Relaxed structures: amorphous Si73H18O9 at 2.232 g/cm³

A learned potential made each cell by melting and quenching, and DFT then relaxed it at 0 K.

A cell of the glass, at a fixed density (H20O10Si82), relaxed in r2SCAN+rVV10:
112
Lattice="12.2702 0 0 0 12.2702 0 0 0 12.2702" pbc="T T T"
Si 10.141 0.383 0.13
Si 10.737 3.573 0.55
Si 2.168 10.333 0.612
Si 9.576 6.394 0.67
H 7.719 8.999 0.728
Si 1.923 2.788 1.063
Si 4.46 5.665 1.193
Si 2.923 7.406 1.234
Si 10.578 8.453 1.288
Si 0.427 11.467 1.483
Si 10.501 10.826 1.56
Si 9.684 1.978 1.831
Si 3.901 9.514 1.844
Si 11.421 5.425 1.882
Si 5.754 10.897 1.884
Si 7.043 8.894 2.03
Si 7.579 3.147 2.136
Si 2.969 4.338 2.407
Si 8.169 5.487 2.442
Si 6.13 6.738 2.433
Si 0.904 1.214 2.561
Si 1.414 6.137 2.637
H 7.924 11.834 3.046
Si 4.849 0.254 3.487
H 0.192 3.753 3.614
Si 10.79 8.066 3.559
Si 11.06 1.514 3.66
Si 6.018 2.335 3.835
Si 10.102 5.774 3.803
Si 8.563 8.817 3.768
Si 10.746 11.503 3.829
Si 2.508 0.409 4.085
Si 4.062 9.339 4.15
Si 8.536 11.072 4.198
Si 3.994 3.542 4.401
Si 5.14 7.272 4.483
Si 12.062 9.772 4.699
Si 2.08 10.424 4.9
Si 1.549 6.124 5.02
Si 0.529 3.979 5.068
Si 7.265 7.706 5.324
Si 5.158 11.089 5.31
Si 3.827 5.614 5.428
Si 2.227 2.352 5.539
Si 9.872 2.546 5.516
Si 7.508 1.861 5.638
H 7.873 6.429 5.784
Si 10.603 4.857 5.927
Si 7.282 11.815 5.938
O 7.295 8.815 6.535
Si 12.196 6.808 6.591
H 10.026 9.058 6.802
Si 11.518 9.086 6.822
Si 3.39 10.716 6.825
H 7.709 11.385 7.277
H 9.57 0.025 7.43
Si 10.249 1.355 7.512
Si 4.638 5.732 7.587
H 4.691 7.214 7.64
O 3.549 9.286 7.728
Si 6.849 2.514 7.796
H 0.524 4.195 7.803
Si 1.942 1.891 7.873
Si 6.774 4.794 7.983
Si 9.187 4.99 7.971
Si 7.212 8.982 8.097
Si 3.453 0.254 8.291
Si 0.807 5.567 8.371
Si 12.238 0.752 8.485
O 5.889 9.814 8.536
Si 12.12 10.668 8.478
H 10.852 8.066 8.74
O 8.466 9.761 8.731
Si 8.982 2.774 8.825
O 7.114 7.488 8.794
Si 5.571 0.979 9.009
H 6.428 12.044 8.964
Si 4.467 9.261 9.09
Si 2.969 5.235 9.185
O 1.251 10.184 9.231
H 10.971 10.562 9.441
H 6.788 4.812 9.471
H 8.413 0.215 9.841
Si 2.442 11.158 9.834
Si 2.349 3.085 9.882
O 4.87 7.96 10.005
Si 10.393 7.929 10.155
O 3.729 10.193 10.18
Si 6.44 7.594 10.288
H 2.368 8.078 10.349
Si 12.014 5.318 10.439
Si 9.699 5.734 10.438
H 3.109 6.082 10.393
Si 8.697 9.53 10.367
H 4.817 4.518 10.474
Si 11.996 1.01 10.912
O 7.312 8.79 10.942
Si 9.024 3.558 11.08
Si 8.493 11.734 11.132
O 6.527 6.308 11.222
H 5.671 10.718 11.166
Si 5.571 1.464 11.333
H 0.51 6.135 11.446
H 11.787 10.175 11.443
Si 0.422 3.205 11.491
Si 5.634 4.97 11.624
Si 1.791 0.061 11.658
Si 3.303 1.849 11.693
Si 1.839 8.326 11.698
Si 11.892 8.696 11.689
Si 6.346 11.687 12.047
Si 6.968 3.177 12.141

A cell of the glass, at a fixed density (H20O10Si81), relaxed in r2SCAN+rVV10:
111
Lattice="12.2237 0 0 0 12.2237 0 0 0 12.2237" pbc="T T T"
H 1.764 5.214 0.051
H 2.729 8.572 0.155
Si 7.401 2.051 0.258
Si 4.045 5.693 0.298
Si 2.631 11.7 0.3
Si 5.041 2.02 0.425
Si 6.312 5.254 0.406
H 6.883 8.387 0.415
Si 3.989 7.961 0.654
Si 4.875 11.923 0.706
Si 0.439 2.377 0.759
Si 9.705 7.366 0.824
Si 0.615 4.687 0.857
O 10.161 8.943 0.937
Si 11.55 9.783 0.902
H 2.12 10.43 0.857
Si 9.023 3.653 1.013
O 11.274 11.277 1.443
O 0.447 8.94 1.715
Si 8.024 0.418 1.856
Si 2.028 1.122 1.881
Si 10.739 2.363 1.993
H 7.642 9.469 2.122
H 9.347 6.893 2.191
Si 10.291 0.088 2.253
Si 7.19 4.304 2.334
Si 3.865 2.537 2.366
Si 3.656 4.869 2.434
Si 7.22 10.713 2.838
Si 4.954 10.939 2.811
Si 4.193 8.76 2.864
Si 1.422 5.265 2.99
Si 1.048 8.404 3.133
O 0.857 6.808 3.245
Si 7.229 2.129 3.323
O 2.608 8.754 3.332
Si 5.59 5.321 3.747
Si 1.711 0.172 4.024
H 9.146 5.933 4.021
Si 5.109 1.903 4.278
Si 10.715 1.859 4.279
O 0.256 9.18 4.308
H 9.9 8.184 4.42
Si 10.409 11.766 4.508
Si 5.369 7.47 4.557
Si 3.987 12.112 4.581
Si 8.769 2.875 4.93
Si 0.277 10.707 4.905
Si 8.3 10.886 4.852
Si 1.177 4.07 4.999
Si 0.575 1.848 5.238
Si 9.453 5.062 5.188
Si 5.142 3.891 5.525
H 4.19 7.284 5.463
Si 9.064 8.807 5.48
H 11.952 6.83 5.743
H 4.208 11.328 5.828
Si 11.673 5.375 5.903
Si 7.168 7.66 6.116
H 2.689 1.16 6.42
Si 3.045 4.123 6.426
H 2.014 7.053 6.409
O 0.674 10.526 6.512
Si 7.437 12.111 6.673
Si 8.642 1.886 6.981
Si 8.137 5.709 7.011
H 3.495 9.589 7.148
Si 0.118 1.165 7.444
Si 2.67 6.183 7.424
Si 3.27 1.985 7.528
Si 6.334 4.34 7.514
Si 10.046 9.511 7.462
Si 11.742 11.14 7.567
Si 5.411 0.796 7.762
H 3.933 6.841 7.862
Si 10.643 2.548 8.016
Si 6.555 8.801 8.034
Si 11.53 4.732 8.108
Si 8.093 10.522 8.245
Si 4.36 9.486 8.352
Si 6.949 2.347 8.484
Si 9.629 5.9 8.879
Si 1.35 5.54 9.222
O 11.867 10.893 9.203
Si 1.73 1.438 9.316
Si 10.503 8.026 9.25
H 3.694 8.589 9.342
Si 5.442 5.345 9.43
Si 4.792 11.489 9.426
H 4.659 2.227 9.705
H 1.982 10.416 9.78
Si 6.524 7.37 9.861
Si 2.604 11.711 10.184
Si 8.089 1.568 10.344
Si 10.228 2.453 10.271
Si 0.233 7.255 10.326
Si 8.313 11.483 10.334
Si 3.363 4.8 10.45
H 9.731 8.626 10.387
Si 7.13 4.24 10.703
Si 11.43 11.318 10.715
Si 3.607 2.472 10.758
Si 12.167 1.359 10.943
H 1.218 8.211 10.889
Si 9.594 4.584 10.98
O 9.807 11.191 10.981
Si 6.214 10.965 11.271
Si 5.71 8.737 11.55
O 12.057 10.094 11.617
Si 11.245 5.996 11.935
Si 7.634 7.054 11.903

A cell of the glass, at a fixed density (H20O10Si81), relaxed in r2SCAN+rVV10:
111
Lattice="12.2237 0 0 0 12.2237 0 0 0 12.2237" pbc="T T T"
Si 10.594 8.921 0.028
Si 11.666 4.545 0.182
Si 4.751 6.325 0.27
Si 1.943 10.938 0.26
H 2.231 5.932 0.481
Si 6.636 9.584 0.642
Si 1.709 8.666 0.739
Si 2.499 2.679 0.945
Si 6.684 5.363 1.071
Si 1.541 4.823 1.18
Si 8.82 2.972 1.431
Si 8.702 8.894 1.393
Si 11.972 7.7 1.514
Si 4.719 1.726 1.623
Si 10.062 5.059 1.749
Si 3.619 7.786 1.795
Si 11.009 11.804 1.937
Si 6.511 3.298 2.128
Si 8.416 6.644 2.08
Si 1.143 11.856 2.217
Si 10.64 1.786 2.436
Si 0.967 1.919 2.547
Si 5.315 9.261 2.585
Si 9.707 10.21 3.02
Si 1.315 5.187 3.495
Si 11.524 8.881 3.534
Si 5.088 0.617 3.736
Si 11.167 5.259 3.828
Si 2.852 6.988 3.876
Si 1.015 10.408 3.96
Si 2.191 3.095 4.226
Si 5.87 4.026 4.297
Si 6.245 7.911 4.266
Si 8.043 6.53 4.393
Si 9.606 1.711 4.517
Si 4.691 10.58 4.511
Si 7.402 0.7 4.56
Si 4.799 6.129 4.857
Si 2.742 9.224 4.866
Si 8.639 10.969 4.894
Si 4.303 2.384 5.042
H 11.705 2.668 5.001
Si 11.018 7.271 5.147
Si 10.073 3.842 5.337
Si 0.727 2.08 5.607
Si 7.825 4.438 5.556
Si 0.537 11.988 5.584
Si 7.531 9.149 5.795
Si 10.441 12.211 5.862
H 7.024 0.96 5.993
H 12.155 7.073 6.109
H 0.821 5.035 6.327
O 4.571 5.863 6.473
Si 9.312 7.937 6.695
O 10.741 4.163 6.849
Si 5.789 10.197 6.864
Si 2.305 9.72 7.107
O 0.649 2.654 7.18
H 6.654 6.512 7.195
Si 3.91 1.657 7.266
Si 0.096 4.191 7.282
Si 2.214 12.072 7.324
Si 7.125 3.5 7.663
H 3.235 2.801 7.946
H 5.888 4.289 7.882
Si 4.082 6.547 7.868
Si 10.543 0.725 8.046
O 2.501 6.126 8.013
Si 7.899 6.636 7.986
Si 4.252 8.853 7.994
Si 6.063 1.497 8.322
H 10.188 2.131 8.36
Si 10.244 9.348 8.389
Si 0.335 9.78 8.439
Si 6.741 11.503 8.681
O 0.41 4.756 8.783
Si 0.379 12.087 8.761
Si 9.087 11.41 8.891
H 9.951 4.456 9.144
Si 8.503 4.691 9.076
O 4.809 5.896 9.198
Si 1.745 5.512 9.316
H 7.394 9.353 9.32
H 3.103 11.873 9.709
Si 7.605 7.97 9.858
O 0.819 9.149 9.891
H 10.454 6.635 9.97
H 2.7 1.744 10.099
O 2.8 4.558 10.132
O 1.398 6.709 10.327
Si 9.901 7.986 10.263
Si 4.088 9.097 10.276
H 7.962 4.91 10.44
Si 6.097 2.325 10.539
H 9.373 2.934 10.516
H 0.722 2.972 10.52
Si 4.331 5.036 10.527
O 5.308 3.767 10.695
Si 1.885 8.228 10.72
Si 3.673 11.321 10.982
Si 1.626 1.959 11.104
H 11.513 5.257 11.119
Si 0.503 12.113 11.072
Si 8.882 12.168 11.102
Si 6.767 11.316 11.293
Si 8.391 2.238 11.391
Si 5.834 8.013 11.373
Si 5.193 0.651 11.845
H 7.458 5.11 12.04
Si 10.774 11.265 11.977
H 11.41 3.094 12.142

A cell of the glass, at a fixed density (H20O10Si81), relaxed in r2SCAN+rVV10:
111
Lattice="12.2237 0 0 0 12.2237 0 0 0 12.2237" pbc="T T T"
Si 7.453 4.343 0.175
Si 0.319 0.448 0.273
Si 2.101 5.777 0.423
Si 8.673 7.015 0.418
Si 1.696 9.121 0.381
Si 10.48 1.388 0.538
Si 6.332 6.245 0.847
Si 11.958 7.889 0.8
Si 10.577 3.655 0.884
Si 9.955 9.07 0.918
Si 5.68 3.258 1.277
Si 1.756 3.707 1.374
Si 3.463 1.033 1.561
Si 6.638 1.156 1.595
Si 5.755 9.761 1.889
Si 8.656 4.015 2.062
Si 1.488 12.168 2.169
Si 12.08 4.306 2.446
Si 2.48 10.056 2.384
Si 2.545 6.722 2.53
Si 5.082 11.915 2.481
Si 9.949 0.59 2.642
Si 11.489 6.534 2.64
Si 9.698 10.427 2.856
Si 3.15 2.828 3.033
H 3.163 5.448 3.023
Si 4.307 8.237 2.999
Si 8.167 2.005 3.138
Si 5.75 6.276 3.11
Si 9.308 5.912 3.254
Si 7.577 9.578 3.379
Si 5.219 3.932 3.473
O 11.803 3.589 3.929
Si 11.992 0.551 3.951
Si 7.635 7.302 3.972
Si 0.891 7.178 4.103
Si 1.194 9.423 4.212
Si 11.468 10.541 4.411
O 9.602 4.977 4.62
Si 1.763 1.739 4.687
Si 5.29 0.278 4.762
Si 6.525 2.332 4.795
Si 10.809 4.053 5.123
Si 6.315 10.451 5.142
H 3.323 6.197 5.201
Si 4.484 8.999 5.218
H 1.03 6.397 5.339
H 9.152 0.458 5.373
H 7.591 7.113 5.431
Si 10.456 1.126 5.689
Si 3.16 0.154 5.785
H 1.358 2.695 5.768
O 10.178 2.742 5.822
H 4.062 4.088 5.989
Si 2.531 10.07 5.992
H 4.917 7.881 6.1
O 11.649 4.913 6.199
H 7.559 4.78 6.323
Si 3.355 5.329 6.399
O 9.204 10.061 6.46
Si 10.813 10.298 6.621
O 9.887 6.93 6.694
Si 7.077 3.466 6.826
H 1.984 4.954 6.813
Si 7.643 9.914 6.914
Si 11.109 6.001 7.256
O 7.518 8.304 7.272
H 11.484 9.172 7.306
H 5.751 3.695 7.465
Si 11.083 0.157 7.648
H 5.983 6.408 7.583
H 3.502 2.669 7.699
Si 3.045 1.255 7.843
O 0.121 6.882 7.76
Si 8.724 7.335 7.783
Si 4.587 6.367 8.071
Si 2.007 9.424 8.233
H 8.089 6.144 8.343
O 10.477 5.219 8.493
Si 0.808 1.007 8.582
H 5.176 9.413 8.698
Si 8.331 2.828 8.752
Si 9.152 0.645 8.889
O 9.559 8.211 8.89
Si 4.008 8.495 8.915
Si 7.585 11.114 8.857
H 1.005 4.038 9.05
H 2.215 6.468 9.07
Si 1.004 7.355 9.057
H 4.559 5.42 9.223
Si 10.205 4.055 9.601
Si 1.689 11.303 9.598
Si 0.183 2.994 9.749
Si 3.771 0.157 9.825
Si 8.834 9.359 9.849
H 6.693 7.106 10.075
Si 5.843 11.431 10.414
Si 6.905 2.935 10.632
Si 7.299 8.078 11.044
Si 9.303 0.279 11.17
Si 0.178 6.476 11.233
Si 3.675 8.252 11.241
Si 4.747 3.681 11.334
Si 10.29 10.389 11.278
Si 0.414 10.66 11.373
Si 3.426 1.765 11.465
Si 7.082 0.779 11.609
Si 10.279 5.372 11.572
Si 1.256 2.385 11.723
Si 4.276 6.006 11.831
Si 5.598 9.504 11.795

A cell of the glass, at a fixed density (H20O10Si81), relaxed in r2SCAN+rVV10:
111
Lattice="12.2237 0 0 0 12.2237 0 0 0 12.2237" pbc="T T T"
Si 3.527 5.428 0.084
Si 10.315 2.829 0.223
Si 0.399 11.992 0.415
Si 0.309 3.362 0.515
Si 9.114 4.809 0.494
Si 1.862 1.588 0.731
Si 6.776 4.393 0.668
Si 8.52 11.923 0.7
Si 6.345 0.513 0.818
H 7.072 8.99 0.767
Si 5.877 8.238 1.23
H 8.73 10.56 1.252
Si 4.417 11.508 1.336
Si 0.752 7.435 1.355
H 11.671 8.005 1.812
Si 9.606 1.395 1.893
Si 0.833 5.109 1.891
O 9.572 5.55 1.909
Si 6.247 2.509 2.025
Si 6.391 6.18 2.149
Si 3.078 4.698 2.342
Si 11.54 0.247 2.435
Si 3.058 0.767 2.546
Si 4.481 9.54 2.569
Si 2.398 8.414 2.743
H 0.354 1.048 3.147
Si 8.472 5.982 3.077
H 8.333 9.796 3.129
Si 4.24 2.681 3.279
O 11.023 11.201 3.322
Si 8.053 2.247 3.468
Si 3.192 6.52 3.845
O 8.821 7.391 3.794
Si 12.045 5.385 3.909
H 11.307 6.679 3.873
Si 8.77 8.939 4.23
Si 5.369 6.039 4.253
Si 1.348 9.667 4.412
Si 2.515 11.675 4.415
H 5.265 4.563 4.521
H 11.322 1.108 4.639
Si 8.484 4.239 4.613
Si 11.413 10.318 4.616
O 10.276 9.188 4.754
Si 4.487 10.341 4.814
H 8.819 11.733 4.753
Si 10.698 4.048 5.15
Si 7.928 0.629 5.169
Si 1.586 5.847 5.355
O 7.773 9.207 5.496
Si 4.573 1.887 5.618
H 1.732 9.125 5.745
Si 5.807 12.094 5.696
Si 11.135 1.936 5.834
H 10.085 6.645 5.977
O 11.329 11.23 5.973
Si 2.486 0.895 6.232
Si 6.192 6.544 6.349
Si 7.423 4.639 6.689
Si 10.736 5.61 6.833
Si 7.677 8.259 6.828
Si 4.159 9.09 6.901
Si 9.202 1.42 6.979
Si 2.024 4.196 6.954
Si 0.785 2.246 7.107
Si 0.418 6.913 7.102
H 9.022 7.738 7.145
Si 5.813 3.025 7.346
Si 11.037 10.743 7.52
H 9.329 0.13 7.706
H 9.62 10.353 7.718
Si 5.159 11.077 7.747
Si 4.386 6.69 7.824
Si 2.966 11.794 8.043
Si 4.005 4.227 8.073
Si 0.097 8.948 8.07
O 7.303 9.129 8.162
Si 2.328 9.565 8.322
Si 9.085 5.09 8.367
Si 2.137 6.142 8.389
H 11.446 11.848 8.424
Si 9.03 2.817 8.839
Si 0.331 1.979 9.397
Si 6.807 2.626 9.458
Si 7.059 8.581 9.689
Si 5.609 6.772 9.826
H 7.975 12.09 9.78
Si 2.112 0.554 9.919
Si 11.326 8.179 10.041
Si 5.53 11.109 10.02
Si 9.459 6.712 10.133
H 11.311 4.663 10.192
Si 10.39 1.735 10.337
O 8.433 7.991 10.308
H 9.902 10.783 10.284
Si 3.893 3.939 10.433
Si 0.402 4.009 10.515
O 6.591 9.913 10.519
Si 6.12 4.552 10.613
Si 2.865 8.872 10.582
Si 1.879 5.734 10.651
H 10.665 9.321 10.719
Si 9.171 12.007 10.672
Si 5.743 1.046 10.871
Si 1.307 10.746 10.895
Si 3.509 1.801 11.248
Si 0.944 7.752 11.308
Si 3.635 10.972 11.423
O 9.393 5.915 11.55
H 11.539 0.272 11.719
Si 4.475 7.469 11.741

A cell of the glass, at a fixed density (H20O10Si81), relaxed in r2SCAN+rVV10:
111
Lattice="12.2237 0 0 0 12.2237 0 0 0 12.2237" pbc="T T T"
H 8.078 3.098 0.031
H 11.468 11.822 0.03
Si 2.844 11.618 0.062
Si 11.312 2.886 0.336
Si 7.054 2.194 0.601
H 5.463 4.593 0.635
Si 10.785 0.683 0.787
Si 5.077 8.785 0.819
Si 5.035 11.109 0.778
Si 9.531 5.061 0.942
H 4.057 6.117 0.899
O 0.481 3.408 0.991
Si 1.907 4.17 1.025
Si 8.404 0.254 1.106
O 10.088 3.559 1.195
Si 2.811 6.886 1.199
O 10.708 6.048 1.422
Si 7.259 8.327 1.435
O 8.157 5.315 1.741
O 1.738 5.698 1.661
Si 5.573 3.628 1.765
Si 3.464 2.694 1.902
Si 11.621 9 1.989
Si 1.839 11.968 2.176
Si 7.785 10.379 2.402
Si 12.002 0.851 2.789
Si 7.545 6.418 2.849
Si 11.16 6.842 2.783
Si 3.405 8.524 2.858
Si 1.426 9.843 2.854
H 12.201 2.28 3.144
Si 9.957 10.112 3.191
Si 3.557 0.872 3.373
Si 8.32 1.115 3.42
H 9.752 4.116 3.551
Si 5.731 5.012 3.606
Si 5.999 0.617 4.064
Si 10.309 12.176 4.112
Si 0.557 5.993 4.169
Si 9.363 6.808 4.319
Si 8.97 3.17 4.383
Si 6.61 10.663 4.448
H 1.471 2.833 4.531
Si 2.14 7.544 4.824
Si 4.777 9.27 4.823
Si 1.772 4.215 4.981
Si 6.938 3.89 5.208
Si 3.994 4.909 5.212
Si 9.524 8.941 5.159
Si 1.195 9.609 5.15
H 11.907 6.343 5.333
Si 2.629 0.638 5.532
Si 6.149 1.789 6.046
Si 3.08 10.555 6.141
Si 5.616 7.595 6.323
Si 11.437 9.574 6.33
Si 10.883 11.838 6.313
Si 9.471 5.817 6.405
Si 7.927 10.144 6.418
Si 9.811 3.474 6.537
Si 7.148 5.816 6.562
Si 3.474 6.772 6.561
Si 0.583 0.797 6.735
Si 4.007 1.751 6.981
Si 1.003 4.593 7.206
Si 4.451 3.95 7.349
O 0.132 5.976 7.36
Si 11.854 2.776 7.502
Si 9.09 11.723 7.78
Si 7.421 1.102 7.899
H 1.067 0.143 7.999
Si 6.715 8.846 7.971
Si 10.984 6.495 8.08
Si 8.23 3.215 8.31
Si 2.875 5.296 8.273
Si 6.384 4.714 8.425
H 1.078 8.281 8.362
Si 11.845 8.644 8.436
Si 3.149 10.536 8.614
Si 3.596 0.576 8.892
H 11.502 2.437 8.905
H 9.055 7 9.109
O 10.817 5.482 9.364
Si 5.804 0.729 9.546
H 1.827 3.186 9.544
Si 5.121 9.601 9.468
O 9.078 3.469 9.695
H 2.889 5.686 9.698
Si 7.889 7.7 9.7
Si 10.08 11.878 9.919
Si 2.072 1.853 10.157
H 0.771 1.141 10.321
Si 6.256 6.139 10.324
Si 11.634 10.093 10.261
Si 10.133 4.462 10.389
H 1.385 6.984 10.614
Si 1.783 10.188 10.627
H 5.243 3.675 10.706
Si 4.61 7.778 10.876
Si 6.112 11.151 10.912
O 11.293 3.558 11.073
Si 5.456 2.267 11.159
Si 2.315 7.917 11.313
Si 8.389 10.977 11.286
O 9.356 5.284 11.566
H 6.678 5.45 11.566
H 11.546 7.276 11.595
Si 8.638 8.696 11.747
H 2.399 4.426 11.866
Si 3.393 1.638 12.01
Si 10.99 8.605 11.958
